Relaxed structures: Pnma Ni2Si(100) on Cmce Ta3I7(001)

4 cells of Ni2Si(100) on 1 of Ta3I7(001), with [021] along [1-10]; the film is strained by +4.3% and +2.3% in the plane and −2.8% along its normal. The learned potential PET-MAD placed the film on the substrate, for up to three pairs of terminations. DFT then relaxed up to 6 Å on each side of the interface, with the rest of the substrate held and the rest of the film rigid, and the same atoms of each slab alone.

The strained slab of Pnma Ni2Si(100) alone (80 Ni and 40 Si atoms), relaxed in r2SCAN+rVV10:
120
Lattice="10.5116 0 0 0.3796 10.5048 0 0 0 24" pbc="T T F"
Ni 0.912 2.404 6.565
Ni 3.635 5.031 6.565
Ni 6.359 7.656 6.565
Ni 9.081 10.281 6.565
Ni 4.62 1.285 6.967
Ni 7.343 3.911 6.967
Ni 10.066 6.536 6.967
Ni 2.278 9.163 6.967
Si 0.276 0.339 7.333
Si 2.998 2.966 7.333
Si 5.721 5.592 7.334
Si 8.444 8.218 7.334
Si 6.851 1.696 7.562
Ni 9.119 2.068 7.619
Si 9.575 4.321 7.563
Ni 1.33 4.695 7.619
Si 1.786 6.947 7.56
Ni 4.054 7.322 7.619
Si 4.508 9.575 7.563
Ni 6.776 9.948 7.619
Ni 2.457 0.802 8.071
Ni 5.18 3.428 8.071
Ni 7.904 6.053 8.072
Ni 10.627 8.679 8.071
Ni 0.728 2.595 8.829
Ni 3.452 5.221 8.829
Ni 6.175 7.846 8.829
Ni 8.898 10.472 8.829
Ni 5.071 0.814 9.235
Ni 7.794 3.44 9.235
Ni 10.517 6.067 9.235
Ni 2.727 8.692 9.235
Ni 0.531 0.072 9.706
Ni 3.254 2.698 9.705
Ni 5.977 5.324 9.706
Ni 8.7 7.95 9.706
Si 9.397 1.78 9.951
Si 1.608 4.407 9.951
Si 4.331 7.033 9.951
Si 7.054 9.659 9.951
Si 2.808 0.438 10.288
Si 5.531 3.064 10.288
Si 8.254 5.69 10.289
Si 0.465 8.316 10.289
Ni 7.164 1.371 10.574
Ni 9.887 3.998 10.573
Ni 2.099 6.623 10.574
Ni 4.821 9.249 10.573
Ni 1.182 2.118 11.118
Ni 3.904 4.744 11.118
Ni 6.627 7.371 11.118
Ni 9.35 9.997 11.118
Ni 4.559 1.348 11.575
Ni 7.282 3.974 11.575
Ni 10.005 6.6 11.575
Ni 2.216 9.227 11.575
Ni 9.084 2.11 12.197
Ni 1.295 4.736 12.197
Ni 4.018 7.362 12.197
Ni 6.741 9.989 12.197
Si 0.218 0.393 12.316
Si 2.941 3.019 12.316
Si 5.663 5.645 12.316
Si 8.386 8.271 12.316
Si 6.835 1.707 12.781
Si 9.558 4.333 12.781
Si 1.769 6.959 12.781
Si 4.492 9.586 12.781
Ni 2.466 0.796 12.9
Ni 5.189 3.422 12.9
Ni 7.912 6.048 12.9
Ni 10.634 8.675 12.9
Ni 0.726 2.6 13.487
Ni 3.449 5.226 13.487
Ni 6.172 7.853 13.487
Ni 8.895 10.479 13.487
Ni 4.995 0.891 13.955
Ni 7.718 3.517 13.955
Ni 10.441 6.143 13.955
Ni 2.652 8.77 13.955
Ni 0.552 0.051 14.592
Ni 3.275 2.677 14.592
Ni 5.998 5.303 14.592
Ni 8.721 7.929 14.592
Si 9.421 1.754 14.657
Si 1.632 4.38 14.657
Si 4.355 7.007 14.657
Si 7.078 9.633 14.657
Ni 7.173 1.359 15.147
Ni 9.896 3.985 15.147
Ni 2.107 6.611 15.147
Ni 4.83 9.238 15.147
Si 2.793 0.451 15.169
Si 5.516 3.077 15.169
Si 8.239 5.703 15.169
Si 0.45 8.329 15.169
Ni 1.059 2.251 15.942
Ni 3.782 4.877 15.942
Ni 6.505 7.503 15.942
Ni 9.227 10.13 15.942
Ni 4.678 1.225 16.401
Ni 7.4 3.851 16.401
Ni 10.123 6.477 16.401
Ni 2.334 9.104 16.401
Ni 9.098 2.087 16.861
Ni 1.309 4.713 16.861
Ni 4.032 7.339 16.861
Ni 6.754 9.966 16.861
Si 0.268 0.346 16.986
Si 2.991 2.973 16.986
Si 5.714 5.599 16.986
Si 8.437 8.225 16.986
Si 6.788 1.759 17.34
Si 9.51 4.385 17.34
Si 1.722 7.011 17.34
Si 4.444 9.638 17.34
Ni 2.457 0.802 17.425
Ni 5.18 3.428 17.425
Ni 7.902 6.054 17.425
Ni 10.625 8.681 17.425

The interface (56 I, 80 Ni, 40 Si and 24 Ta atoms), relaxed in r2SCAN+rVV10:
200
Lattice="10.5116 0 0 0.3796 10.5048 0 0 0 51.84" pbc="T T F"
I 1.857 9.152 6.725
I 9.625 6.599 6.915
I 0.45 2.342 7.053
I 8.55 10.258 7.052
Ta 10.327 8.824 8.717
Ta 1.569 0.478 8.816
Ta 9.437 1.113 9.157
I 4.07 9.453 9.822
I 1.393 6.817 9.911
I 2.848 2.674 10.013
I 8.09 7.811 10.072
I 6.852 1.134 10.284
I 9.53 3.704 10.261
Ta 1.444 9.395 10.999
Ta 0.562 1.659 11.415
Ta 9.217 9.992 11.408
I 4.076 6.673 13.031
I 2.313 0.276 13.11
I 10.531 8.203 13.11
I 1.293 4.109 13.232
I 6.738 9.361 13.232
I 9.142 1.42 13.433
I 5.086 2.951 13.354
I 7.759 5.529 13.354
Ta 3.782 4.746 15.057
Ta 6.012 6.897 15.057
Ta 6.51 4.149 15.463
I 1.784 6.363 16.206
I 4.468 8.952 16.206
I 2.645 2.551 16.381
I 8.246 7.953 16.381
I 6.423 1.553 16.558
I 9.107 4.142 16.558
Ta 4.381 6.356 17.3
Ta 4.88 3.608 17.706
Ta 7.109 5.759 17.706
I 1.749 9.085 19.33
I 3.132 4.976 19.409
I 5.805 7.554 19.409
I 4.153 1.143 19.531
I 9.599 6.396 19.531
I 0.36 2.302 19.653
I 6.815 3.832 19.732
I 8.578 10.228 19.653
Ta 1.664 0.506 21.356
Ta 10.325 8.86 21.356
Ta 9.447 1.104 21.761
I 1.357 6.805 22.504
I 4.042 9.394 22.504
I 2.8 2.701 22.68
I 8.091 7.804 22.68
I 6.85 1.11 22.856
I 9.534 3.7 22.856
Ta 1.444 9.401 23.599
Ta 0.566 1.644 24.004
Ta 9.227 9.999 24.004
I 4.076 6.673 25.629
I 2.313 0.276 25.708
I 10.531 8.203 25.708
I 1.293 4.109 25.83
I 6.738 9.361 25.83
I 9.142 1.42 26.03
I 5.086 2.951 25.952
I 7.759 5.529 25.952
Ta 3.76 4.741 27.646
Ta 6.019 6.921 27.649
Ta 6.491 4.168 28.058
I 1.766 6.375 28.823
I 4.477 8.976 28.828
I 2.645 2.542 29.015
I 8.301 7.963 29.066
I 6.457 1.559 29.177
I 9.148 4.195 29.198
Ta 4.412 6.313 29.837
Ta 7.056 5.748 30.233
Ta 4.894 3.631 30.3
I 3.071 4.938 32.027
I 5.902 7.638 31.995
I 4.186 1.137 32.174
I 7.07 3.777 32.243
Ni 5.232 2.655 34.035
Ni 2.608 0.331 34.104
Ni 7.881 5.377 34.103
Ni 10.65 8.109 34.156
Ni 3.397 4.747 34.608
Ni 6.11 7.368 34.565
Ni 8.897 10.008 34.748
Si 0.67 10.323 34.731
Si 6.832 1.129 34.839
Ni 0.632 2.094 34.75
Si 9.54 3.844 34.774
Si 1.703 6.499 34.751
Si 8.41 7.751 34.818
Si 4.455 9.083 34.817
Si 2.861 2.526 35.075
Si 5.609 5.195 35.139
Ni 9.96 6.065 35.346
Ni 2.231 8.717 35.349
Ni 7.175 3.437 35.437
Ni 4.565 0.818 35.49
Ni 6.669 9.497 35.736
Ni 8.937 1.732 35.753
Ni 1.21 4.303 35.754
Ni 3.926 6.901 35.788
Ni 4.652 3.415 36.32
Ni 7.421 6.146 36.334
Ni 1.9 0.725 36.366
Ni 10.137 8.694 36.404
Ni 6.415 1.608 37.035
Si 0.278 2.506 37.021
Ni 9.122 4.236 36.98
Si 3.019 5.116 37.01
Ni 1.361 6.841 36.979
Si 5.754 7.753 37.003
Ni 4.066 9.462 37.021
Si 8.468 10.391 37.014
Si 9.608 6.487 37.526
Si 1.793 9.096 37.532
Si 4.148 1.206 37.613
Ni 2.515 2.9 37.63
Si 6.883 3.851 37.59
Ni 5.253 5.541 37.64
Ni 10.296 0.306 37.67
Ni 7.981 8.185 37.666
Ni 8.556 2.123 38.194
Ni 0.76 4.734 38.186
Ni 3.488 7.351 38.2
Ni 6.215 9.979 38.185
Ni 2.358 0.333 38.74
Ni 5.078 2.988 38.721
Ni 7.821 5.612 38.715
Ni 10.558 8.201 38.747
Ni 0.605 2.168 39.31
Ni 3.327 4.795 39.31
Ni 6.05 7.421 39.31
Ni 8.773 10.047 39.31
Si 6.748 1.26 39.428
Si 9.471 3.886 39.428
Si 1.682 6.512 39.428
Si 4.405 9.138 39.428
Si 2.854 2.571 39.894
Si 5.576 5.198 39.894
Si 8.299 7.824 39.894
Si 0.51 10.45 39.894
Ni 4.503 0.856 40.011
Ni 7.225 3.482 40.011
Ni 9.948 6.108 40.011
Ni 2.159 8.735 40.011
Ni 8.973 1.666 40.566
Ni 1.184 4.292 40.566
Ni 3.907 6.919 40.566
Ni 6.63 9.545 40.566
Ni 1.958 0.773 41.09
Ni 4.68 3.399 41.09
Ni 7.403 6.026 41.09
Ni 10.126 8.652 41.09
Ni 6.411 1.611 41.688
Si 0.262 2.53 41.739
Ni 9.133 4.237 41.688
Si 2.985 5.156 41.739
Ni 1.345 6.864 41.688
Si 5.708 7.782 41.739
Ni 4.067 9.49 41.688
Si 8.431 10.408 41.739
Ni 10.314 0.283 42.305
Si 4.17 1.21 42.286
Ni 2.525 2.909 42.305
Si 6.893 3.836 42.286
Ni 5.248 5.536 42.305
Si 9.616 6.463 42.286
Ni 7.97 8.162 42.305
Si 1.827 9.089 42.286
Ni 8.57 2.1 42.899
Ni 0.781 4.726 42.899
Ni 3.504 7.353 42.899
Ni 6.227 9.979 42.899
Ni 2.344 0.376 43.542
Ni 5.067 3.002 43.542
Ni 7.79 5.628 43.542
Ni 10.513 8.255 43.542
Ni 0.652 2.13 43.932
Ni 3.375 4.756 43.932
Ni 6.098 7.382 43.932
Ni 8.82 10.008 43.932
Si 6.837 1.167 44.38
Si 9.56 3.793 44.38
Si 1.771 6.42 44.38
Si 4.494 9.046 44.38
Ni 4.562 0.801 44.547
Si 2.908 2.518 44.547
Ni 7.285 3.427 44.547
Si 5.631 5.145 44.547
Ni 10.008 6.053 44.547
Si 8.353 7.771 44.547
Ni 2.219 8.68 44.547
Si 0.565 10.397 44.547
Ni 9.093 1.553 45.12
Ni 1.304 4.179 45.12
Ni 4.027 6.805 45.12
Ni 6.75 9.431 45.12

The strained slab of Pnma Ni2Si(100) alone (80 Ni and 40 Si atoms), relaxed in r2SCAN+rVV10:
120
Lattice="10.5116 0 0 0.3796 10.5048 0 0 0 24" pbc="T T F"
Ni 2.468 0.252 6.511
Ni 5.19 2.878 6.511
Ni 7.913 5.504 6.511
Ni 10.636 8.13 6.511
Si 6.771 1.239 7.068
Ni 0.653 2.131 7.106
Si 9.493 3.865 7.068
Ni 3.376 4.758 7.106
Si 1.705 6.492 7.068
Ni 6.099 7.385 7.106
Si 4.428 9.118 7.068
Ni 8.822 10.011 7.106
Si 2.933 2.493 7.177
Si 5.656 5.12 7.176
Si 8.379 7.745 7.175
Si 0.59 10.371 7.176
Ni 4.533 0.835 7.716
Ni 7.256 3.461 7.716
Ni 9.979 6.087 7.716
Ni 2.19 8.714 7.716
Ni 8.953 1.7 8.096
Ni 1.165 4.326 8.096
Ni 3.888 6.952 8.096
Ni 6.61 9.579 8.096
Ni 1.936 0.799 8.736
Ni 4.66 3.427 8.736
Ni 7.384 6.054 8.736
Ni 10.105 8.679 8.736
Ni 6.426 1.598 9.316
Ni 9.149 4.224 9.316
Ni 1.36 6.85 9.316
Ni 4.083 9.477 9.316
Si 0.289 2.509 9.361
Si 3.012 5.135 9.361
Si 5.735 7.762 9.361
Si 8.457 10.388 9.361
Si 4.151 1.23 9.884
Si 6.874 3.857 9.884
Si 9.597 6.483 9.884
Si 1.808 9.109 9.884
Ni 10.302 0.3 9.995
Ni 2.514 2.926 9.995
Ni 5.237 5.552 9.995
Ni 7.959 8.179 9.996
Ni 8.553 2.119 10.527
Ni 0.764 4.745 10.527
Ni 3.487 7.372 10.527
Ni 6.21 9.998 10.527
Ni 2.389 0.332 11.083
Ni 5.112 2.958 11.083
Ni 7.834 5.584 11.083
Ni 10.557 8.211 11.083
Ni 0.609 2.171 11.648
Ni 3.331 4.797 11.648
Ni 6.054 7.423 11.648
Ni 8.777 10.05 11.648
Si 6.752 1.262 11.767
Si 9.475 3.889 11.767
Si 1.686 6.515 11.767
Si 4.409 9.141 11.767
Si 2.858 2.574 12.232
Si 5.58 5.2 12.232
Si 8.303 7.826 12.232
Si 0.514 10.452 12.232
Ni 4.506 0.858 12.35
Ni 7.229 3.485 12.35
Ni 9.952 6.111 12.35
Ni 2.163 8.737 12.35
Ni 8.977 1.669 12.905
Ni 1.188 4.295 12.905
Ni 3.911 6.921 12.905
Ni 6.634 9.547 12.905
Ni 1.962 0.776 13.429
Ni 4.684 3.402 13.429
Ni 7.407 6.028 13.429
Ni 10.13 8.654 13.429
Ni 6.415 1.613 14.027
Ni 9.137 4.24 14.027
Ni 1.349 6.866 14.027
Ni 4.071 9.492 14.027
Si 0.266 2.532 14.077
Si 2.989 5.158 14.077
Si 5.712 7.784 14.077
Si 8.435 10.411 14.077
Ni 10.318 0.286 14.644
Si 4.174 1.213 14.624
Ni 2.529 2.912 14.644
Si 6.897 3.839 14.624
Ni 5.252 5.538 14.644
Si 9.62 6.465 14.624
Ni 7.974 8.164 14.644
Si 1.831 9.091 14.624
Ni 8.574 2.103 15.238
Ni 0.785 4.729 15.238
Ni 3.508 7.355 15.238
Ni 6.231 9.981 15.238
Ni 2.348 0.378 15.88
Ni 5.071 3.005 15.88
Ni 7.794 5.631 15.88
Ni 10.517 8.257 15.88
Ni 0.656 2.132 16.271
Ni 3.379 4.758 16.271
Ni 6.102 7.385 16.271
Ni 8.825 10.011 16.271
Si 6.841 1.169 16.718
Si 9.564 3.796 16.718
Si 1.775 6.422 16.718
Si 4.498 9.048 16.718
Ni 4.566 0.803 16.886
Si 2.912 2.521 16.886
Ni 7.289 3.43 16.886
Si 5.635 5.147 16.886
Ni 10.012 6.056 16.886
Si 8.357 7.773 16.886
Ni 2.223 8.682 16.886
Si 0.569 10.399 16.886
Ni 9.097 1.555 17.459
Ni 1.308 4.181 17.459
Ni 4.031 6.807 17.459
Ni 6.754 9.434 17.459

The interface (56 I, 80 Ni, 40 Si and 24 Ta atoms), relaxed in r2SCAN+rVV10:
200
Lattice="10.5116 0 0 0.3796 10.5048 0 0 0 51.84" pbc="T T F"
I 1.857 9.152 6.583
I 9.625 6.599 6.773
I 0.45 2.342 6.911
I 8.55 10.258 6.91
Ta 10.327 8.824 8.575
Ta 1.569 0.478 8.674
Ta 9.437 1.113 9.015
I 4.07 9.453 9.68
I 1.393 6.817 9.769
I 2.848 2.674 9.872
I 8.09 7.811 9.93
I 6.852 1.134 10.142
I 9.53 3.704 10.119
Ta 1.444 9.395 10.857
Ta 0.562 1.659 11.273
Ta 9.217 9.992 11.266
I 4.076 6.673 12.889
I 2.313 0.276 12.968
I 10.531 8.203 12.968
I 1.293 4.109 13.09
I 6.738 9.361 13.09
I 5.086 2.951 13.212
I 7.759 5.529 13.212
I 9.142 1.42 13.291
Ta 3.782 4.746 14.916
Ta 6.012 6.897 14.916
Ta 6.51 4.149 15.321
I 1.784 6.363 16.064
I 4.468 8.952 16.064
I 2.645 2.551 16.24
I 8.246 7.953 16.24
I 6.423 1.553 16.416
I 9.107 4.142 16.416
Ta 4.381 6.356 17.159
Ta 4.88 3.608 17.564
Ta 7.109 5.759 17.564
I 1.749 9.085 19.188
I 3.132 4.976 19.267
I 5.805 7.554 19.267
I 4.153 1.143 19.389
I 9.599 6.396 19.389
I 0.36 2.302 19.511
I 8.578 10.228 19.511
I 6.815 3.832 19.59
Ta 1.664 0.506 21.214
Ta 10.325 8.86 21.214
Ta 9.447 1.104 21.619
I 1.357 6.805 22.362
I 4.042 9.394 22.362
I 2.8 2.701 22.538
I 8.091 7.804 22.538
I 6.85 1.11 22.714
I 9.534 3.7 22.714
Ta 1.444 9.401 23.457
Ta 0.566 1.644 23.862
Ta 9.227 9.999 23.862
I 4.076 6.673 25.487
I 2.313 0.276 25.566
I 10.531 8.203 25.566
I 1.293 4.109 25.688
I 6.738 9.361 25.688
I 5.086 2.951 25.81
I 7.759 5.529 25.81
I 9.142 1.42 25.889
Ta 3.75 4.752 27.496
Ta 6.013 6.939 27.488
Ta 6.475 4.178 27.925
I 1.743 6.413 28.604
I 4.457 9.012 28.623
I 2.625 2.57 28.886
I 8.299 7.981 28.898
I 6.423 1.597 29.086
I 9.111 4.215 29.111
Ta 4.373 6.38 29.661
Ta 7.011 5.795 30.082
Ta 4.863 3.678 30.181
I 2.979 5.063 31.799
I 5.893 7.757 31.777
I 4.061 1.348 32.12
I 6.895 3.935 32.16
Ni 3.062 5.193 34.349
Ni 5.775 7.772 34.334
Si 6.566 1.501 34.548
Ni 0.342 2.546 34.468
Ni 8.533 10.395 34.471
Si 9.28 4.22 34.556
Si 1.417 6.887 34.552
Si 4.179 9.447 34.559
Si 10.349 0.353 34.842
Ni 4.235 1.301 34.787
Si 2.515 3.033 34.898
Ni 6.893 3.884 34.895
Si 5.217 5.651 34.934
Si 7.978 8.223 34.859
Ni 9.644 6.493 34.981
Ni 1.899 9.136 34.976
Ni 8.642 2.119 35.435
Ni 0.865 4.763 35.437
Ni 3.564 7.359 35.462
Ni 6.301 9.947 35.459
Ni 1.75 1.1 35.885
Ni 4.412 3.771 35.93
Ni 7.146 6.368 35.915
Ni 9.937 8.948 35.87
Si 7.788 0.268 36.728
Ni 6.125 1.98 36.668
Si 10.511 2.898 36.725
Ni 8.83 4.589 36.709
Si 2.734 5.5 36.691
Ni 1.082 7.222 36.743
Si 5.467 8.117 36.687
Ni 3.824 9.864 36.713
Si 3.881 1.599 37.065
Si 6.587 4.212 37.141
Si 9.334 6.828 37.191
Si 1.561 9.47 37.183
Ni 10.032 0.663 37.26
Ni 2.231 3.288 37.297
Ni 4.952 5.924 37.312
Ni 7.703 8.544 37.272
Ni 8.282 2.451 37.876
Ni 0.492 5.081 37.88
Ni 3.235 7.724 37.894
Ni 5.969 10.345 37.887
Ni 2.12 0.734 38.338
Ni 4.812 3.321 38.34
Ni 7.528 5.962 38.343
Ni 10.261 8.609 38.339
Ni 0.333 2.529 38.965
Ni 3.058 5.159 38.958
Ni 5.782 7.793 38.955
Ni 8.505 10.416 38.965
Si 6.475 1.618 39.086
Si 9.201 4.235 39.093
Si 1.422 6.86 39.103
Si 4.145 9.499 39.094
Si 10.376 0.311 39.547
Si 2.587 2.937 39.547
Si 5.31 5.563 39.547
Si 8.033 8.19 39.547
Ni 4.236 1.222 39.664
Ni 6.959 3.848 39.664
Ni 9.682 6.474 39.664
Ni 1.893 9.1 39.664
Ni 8.69 2.024 40.278
Ni 0.901 4.65 40.278
Ni 3.624 7.276 40.278
Ni 6.347 9.902 40.278
Ni 1.659 1.171 40.71
Ni 4.381 3.797 40.71
Ni 7.104 6.424 40.71
Ni 9.827 9.05 40.71
Ni 6.16 1.952 41.299
Ni 8.883 4.578 41.299
Ni 1.094 7.204 41.299
Ni 3.817 9.831 41.299
Si 7.799 0.241 41.487
Si 10.522 2.867 41.487
Si 2.733 5.493 41.487
Si 5.456 8.119 41.487
Si 3.919 1.551 41.908
Si 6.642 4.178 41.908
Si 9.365 6.804 41.908
Si 1.576 9.43 41.908
Ni 10.055 0.632 42.096
Ni 2.267 3.259 42.096
Ni 4.989 5.885 42.096
Ni 7.712 8.511 42.096
Ni 8.262 2.503 42.626
Ni 0.473 5.13 42.626
Ni 3.196 7.756 42.626
Ni 5.919 10.382 42.626
Ni 2.063 0.75 43.016
Ni 4.785 3.376 43.016
Ni 7.508 6.002 43.016
Ni 10.231 8.628 43.016
Ni 0.341 2.534 43.733
Ni 3.064 5.16 43.733
Ni 5.786 7.786 43.733
Ni 8.509 10.412 43.733
Si 6.485 1.614 44.208
Si 9.207 4.24 44.208
Si 1.418 6.867 44.208
Si 4.141 9.493 44.208
Ni 4.209 1.248 44.258
Ni 6.932 3.874 44.258
Ni 9.655 6.5 44.258
Ni 1.866 9.127 44.258
Si 10.336 0.347 44.432
Si 2.547 2.973 44.432
Si 5.27 5.599 44.432
Si 7.993 8.225 44.432
Ni 8.709 2.031 44.886
Ni 0.92 4.657 44.886
Ni 3.643 7.283 44.886
Ni 6.365 9.909 44.886
Ni 1.861 0.96 45.277
Ni 4.584 3.586 45.277
Ni 7.307 6.212 45.277
Ni 10.03 8.838 45.277

The strained slab of Pnma Ni2Si(100) alone (80 Ni and 40 Si atoms), relaxed in r2SCAN+rVV10:
120
Lattice="10.5116 0 0 0.3796 10.5048 0 0 0 24" pbc="T T F"
Ni 0.318 2.561 6.617
Ni 3.04 5.186 6.617
Ni 5.764 7.812 6.618
Ni 8.487 10.438 6.618
Si 6.488 1.612 6.688
Si 9.209 4.239 6.687
Si 1.421 6.866 6.687
Si 4.145 9.491 6.688
Si 10.31 0.375 7.003
Si 2.521 3.001 7.003
Si 5.243 5.627 7.003
Si 7.967 8.253 7.003
Ni 4.195 1.265 7.131
Ni 6.917 3.891 7.13
Ni 9.64 6.518 7.129
Ni 1.852 9.144 7.13
Ni 8.614 2.132 7.573
Ni 0.825 4.759 7.573
Ni 3.548 7.384 7.573
Ni 6.272 10.01 7.573
Ni 1.73 1.096 8.024
Ni 4.452 3.723 8.024
Ni 7.177 6.346 8.023
Ni 9.901 8.973 8.023
Si 7.777 0.275 8.868
Ni 6.129 1.984 8.873
Si 10.501 2.9 8.868
Ni 8.853 4.609 8.873
Si 2.713 5.526 8.867
Ni 1.065 7.235 8.873
Si 5.434 8.154 8.868
Ni 3.786 9.862 8.873
Si 3.881 1.591 9.338
Si 6.604 4.217 9.337
Si 9.327 6.843 9.337
Si 1.537 9.469 9.337
Ni 10.022 0.671 9.414
Ni 2.233 3.298 9.415
Ni 4.957 5.924 9.415
Ni 7.679 8.55 9.414
Ni 8.292 2.466 10.028
Ni 0.504 5.092 10.028
Ni 3.227 7.718 10.028
Ni 5.949 10.344 10.028
Ni 2.077 0.737 10.488
Ni 4.8 3.363 10.488
Ni 7.524 5.989 10.488
Ni 10.246 8.614 10.488
Ni 0.322 2.55 11.111
Ni 3.045 5.176 11.111
Ni 5.768 7.802 11.111
Ni 8.491 10.428 11.111
Si 6.47 1.628 11.246
Si 9.192 4.255 11.247
Si 1.403 6.881 11.247
Si 4.126 9.507 11.246
Si 10.359 0.33 11.695
Si 2.57 2.956 11.695
Si 5.293 5.582 11.695
Si 8.015 8.209 11.695
Ni 4.219 1.241 11.812
Ni 6.942 3.867 11.812
Ni 9.664 6.493 11.812
Ni 1.875 9.12 11.812
Ni 8.672 2.043 12.426
Ni 0.884 4.669 12.426
Ni 3.606 7.295 12.426
Ni 6.329 9.922 12.426
Ni 1.641 1.19 12.858
Ni 4.364 3.817 12.858
Ni 7.087 6.443 12.858
Ni 9.809 9.069 12.858
Ni 6.143 1.971 13.447
Ni 8.866 4.597 13.447
Ni 1.077 7.224 13.447
Ni 3.8 9.85 13.447
Si 7.781 0.26 13.635
Si 10.504 2.886 13.635
Si 2.715 5.512 13.635
Si 5.438 8.138 13.635
Si 3.902 1.571 14.056
Si 6.625 4.197 14.056
Si 9.347 6.823 14.056
Si 1.558 9.449 14.056
Ni 10.038 0.652 14.243
Ni 2.249 3.278 14.243
Ni 4.972 5.904 14.243
Ni 7.695 8.53 14.243
Ni 8.244 2.522 14.774
Ni 0.456 5.149 14.774
Ni 3.178 7.775 14.774
Ni 5.901 10.401 14.774
Ni 2.045 0.769 15.164
Ni 4.768 3.395 15.164
Ni 7.491 6.021 15.164
Ni 10.214 8.647 15.164
Ni 0.323 2.553 15.88
Ni 3.046 5.179 15.88
Ni 5.769 7.805 15.88
Ni 8.492 10.431 15.88
Ni 4.192 1.267 16.406
Si 6.467 1.633 16.355
Ni 6.915 3.893 16.406
Si 9.19 4.26 16.355
Ni 9.637 6.52 16.406
Si 1.401 6.886 16.355
Ni 1.849 9.146 16.406
Si 4.124 9.512 16.355
Si 10.319 0.366 16.58
Si 2.53 2.992 16.58
Si 5.253 5.618 16.58
Si 7.975 8.245 16.58
Ni 8.691 2.05 17.034
Ni 0.902 4.676 17.034
Ni 3.625 7.303 17.034
Ni 6.348 9.929 17.034
Ni 1.844 0.979 17.425
Ni 4.566 3.605 17.425
Ni 7.289 6.231 17.425
Ni 10.012 8.858 17.425
